ScInSe2 (P63/mmc)

ScInSe2 was modelled from ScInS2 (P63/mmc; itself a constructed crystal) by replacing S by Se.

How was it computed?
Our DFT code relaxed the cell in r2SCAN, with our DFT code's soft PAW datasets, plane waves to 500 eV, Gaussian smearing of 0.1 eV. A copy was also relaxed with the hybrid HSE06 (our DFT code), PBEsol (our DFT code) and the machine-learned potential MACE-MPA-0.

Computing times, on virtual CPUs of a shared AMD EPYC server
Method | k-points | One run
r2SCAN (our DFT code) | 12×12×3 | 60 s on 1 CPU
PBEsol (our DFT code) | 12×12×3 | 41 s on 1 CPU
SCAN (VASP) | 12×12×3 | not given
TASK (VASP) | 12×12×3 | not given
HSE03 (our DFT code) | 11×11×3 | 35 s on 12 CPUs
HSE06 (our DFT code) | 11×11×3 | 46 s on 12 CPUs
MACE-MPA-0 | n/a | under 1 s on 1 CPU
One run is the wall time to compute the 8-atom cell from scratch, at fixed geometry with those k-points, plus any analysis of its bands, orbitals and charges, which differs between methods.

What does the calculation predict?
Property | r2SCAN | HSE06 | PBEsol | MACE-MPA-0
Band gap (eV) | 0.37 | 0.56 | 0.00 | n/a
Formation energy (eV/atom) | −1.373 | −1.351 | −1.187 | −1.198
Volume per atom (Å³) | 25.39 | 25.49 | 24.12 | 25.93
Bulk modulus (GPa) | n/a | 44 | 47 | 34
Harmonic-mean electron mass (m_e) | 0.386 | 0.368 | n/a | n/a
Harmonic-mean hole mass (m_e) | 0.22 | 0.21 | n/a | n/a

In r2SCAN the gap is indirect; the valence edge is mainly Se p and In s; the conduction edge is mainly In p. TASK in the program VASP disagrees on the band gap, giving 0.97 eV.

What is known of its stability?
At 0 K, r2SCAN finds no imaginary vibration at the zone centre.

Where are the atoms?
data_ScInSe2
_symmetry_space_group_name_H-M 'P63/mmc'
_symmetry_Int_Tables_number 194
_cell_length_a 3.905
_cell_length_b 3.905
_cell_length_c 15.382
_cell_angle_alpha 90
_cell_angle_beta 90
_cell_angle_gamma 120
loop_
_atom_site_label
_atom_site_fract_x
_atom_site_fract_y
_atom_site_fract_z
Se1 0.6667 0.3333 0.0994
Sc1 0 0 0
In1 0.3333 0.6667 0.25

Sc has 6 Se at 2.72 Å; In has 6 Se at 3.23 Å.